Relaxed structures: GeSe on HfNI

In the stack, the two sheets are strained by up to about 3% to share a cell.

The stack (Ge16Hf24I24N24Se16), relaxed in r2SCAN+rVV10:
104
Lattice="7.4737 0 0 0 18.7447 0 0 0 27.0832" pbc="T T F"
I 1.867 1.046 6.989
I 5.604 1.046 6.989
I 3.736 4.171 6.989
I 7.472 4.171 6.989
I 1.867 7.296 6.989
I 5.604 7.296 6.989
I 3.736 10.419 6.99
I 7.473 10.419 6.99
I 1.867 13.544 6.989
I 5.604 13.544 6.989
I 3.736 16.668 6.989
I 7.473 16.668 6.989
Hf 3.736 0.001 9.189
Hf 7.472 0.001 9.189
Hf 1.867 3.126 9.187
Hf 5.604 3.126 9.187
Hf 3.735 6.25 9.188
Hf 7.472 6.25 9.188
Hf 1.867 9.376 9.188
Hf 5.604 9.376 9.188
Hf 3.736 12.502 9.188
Hf 7.473 12.502 9.188
Hf 1.868 15.623 9.19
Hf 5.605 15.623 9.19
N 3.735 2.104 9.591
N 7.472 2.104 9.591
N 1.867 5.229 9.591
N 5.604 5.229 9.591
N 3.736 8.353 9.591
N 7.473 8.353 9.591
N 1.868 11.479 9.591
N 5.605 11.479 9.591
N 0 14.603 9.593
N 3.736 14.603 9.593
N 1.867 17.724 9.594
N 5.604 17.724 9.594
N 1.866 3.101 11.327
N 5.603 3.101 11.327
N 3.734 6.225 11.327
N 7.471 6.225 11.327
N 1.867 9.355 11.327
N 5.604 9.355 11.327
N 0 12.478 11.328
N 3.736 12.478 11.328
N 1.869 15.598 11.331
N 5.605 15.598 11.331
N 3.736 18.722 11.329
N 7.473 18.722 11.329
Hf 3.735 2.08 11.728
Hf 7.472 2.08 11.728
Hf 1.866 5.204 11.729
Hf 5.603 5.204 11.729
Hf 3.735 8.329 11.728
Hf 7.472 8.329 11.728
Hf 1.868 11.458 11.728
Hf 5.604 11.458 11.728
Hf 0 14.579 11.736
Hf 3.737 14.579 11.736
Hf 1.867 17.7 11.734
Hf 5.604 17.7 11.734
I 1.87 1.031 13.932
I 5.607 1.031 13.932
I 3.731 4.153 13.933
I 7.468 4.153 13.933
I 1.861 7.289 13.926
I 5.598 7.289 13.926
I 3.733 10.416 13.925
I 7.469 10.416 13.925
I 1.871 13.534 13.943
I 5.608 13.534 13.943
I 0.005 16.659 13.943
I 3.742 16.659 13.943
Ge 0.312 0.476 17.479
Ge 4.049 0.476 17.479
Ge 0.322 5.161 17.507
Ge 4.058 5.161 17.507
Ge 0.317 9.832 17.497
Ge 4.054 9.832 17.497
Ge 0.31 14.531 17.48
Ge 4.047 14.531 17.48
Se 2.179 2.226 17.621
Se 5.916 2.226 17.621
Se 2.18 11.583 17.608
Se 5.917 11.583 17.608
Se 2.174 16.275 17.62
Se 5.911 16.275 17.62
Se 2.189 6.904 17.654
Se 5.926 6.904 17.654
Se 0.311 13.918 19.942
Se 4.048 13.918 19.942
Se 0.309 18.61 19.941
Se 4.046 18.61 19.941
Se 0.313 4.548 19.964
Se 4.05 4.548 19.964
Se 0.312 9.239 19.966
Se 4.049 9.239 19.966
Ge 2.182 2.809 20.091
Ge 5.919 2.809 20.091
Ge 2.184 7.5 20.112
Ge 5.921 7.5 20.112
Ge 2.18 12.177 20.076
Ge 5.917 12.177 20.076
Ge 2.179 16.87 20.084
Ge 5.916 16.87 20.084
